Relaxed crystal structures

ZrOsH3 (Cmcm), relaxed in r2SCAN:
{"group": "Cmcm", "cell": {"a": 3.714, "b": 10.724, "c": 4.514}, "sites": [["Zr", "4c", 0, 0.1242, 0.25], ["Os", "4c", 0, 0.4155, 0.25], ["H", "4c", 0, 0.9102, 0.25], ["H", "8f", 0, 0.3045, 0.5144]]}

Mg2MnH7 (Cmcm), relaxed in r2SCAN:
{"group": "Cmcm", "cell": {"a": 6.714, "b": 6.512, "c": 6.591}, "sites": [["Mg", "8e", 0.2655, 0, 0], ["Mn", "4c", 0, 0.2477, 0.25], ["H", "8g", 0.2401, 0.2513, 0.25], ["H", "4c", 0, 0.4906, 0.25], ["H", "8f", 0, 0.2989, 0.0172], ["H", "8f", 0, 0.0464, 0.1326]]}

Mg2MnH7 (Fmm2), relaxed in r2SCAN:
{"group": "Fmm2", "cell": {"a": 6.725, "b": 6.595, "c": 6.545}, "sites": [["Mg", "8b", 0.25, 0.25, 0.25], ["Mn", "4a", 0, 0, 0.0021], ["H", "8d", 0.2399, 0, 0.0047], ["H", "4a", 0, 0, 0.2444], ["H", "8c", 0, 0.2314, 0.0539], ["H", "8c", 0, 0.1198, 0.8042]]}

Mg2MnH7 (Imm2), relaxed in r2SCAN:
{"group": "Imm2", "cell": {"a": 4.914, "b": 4.605, "c": 6.353}, "sites": [["Mg", "2b", 0, 0.5, 0.227], ["Mg", "2b", 0, 0.5, 0.7392], ["Mn", "2a", 0, 0, -0.0257], ["H", "2a", 0, 0, 0.2267], ["H", "8e", 0.2267, 0.2446, 0.0015], ["H", "4c", 0.1273, 0, 0.758]]}

Mg2MnH7 (Imm2), relaxed in PBEsol:
{"group": "Imm2", "cell": {"a": 4.922, "b": 4.604, "c": 6.254}, "sites": [["Mg", "2b", 0, 0.5, 0.227], ["Mg", "2b", 0, 0.5, 0.7309], ["Mn", "2a", 0, 0, -0.0379], ["H", "2a", 0, 0, 0.2188], ["H", "8e", 0.2271, 0.2453, -0.0114], ["H", "4c", 0.1211, 0, 0.7373]]}

Mg2MnH7 (Cmme), relaxed in r2SCAN:
{"group": "Cmme", "cell": {"a": 6.713, "b": 6.666, "c": 6.475}, "sites": [["Mg", "4a", 0.25, 0, 0], ["Mg", "4b", 0.25, 0, 0.5], ["Mn", "4g", 0, 0.25, 0.246], ["H", "4g", 0, 0.25, 0.4897], ["H", "8n", 0.2403, 0.25, 0.2443], ["H", "8m", 0, 0.0212, 0.3038], ["H", "8m", 0, 0.1357, 0.0433]]}
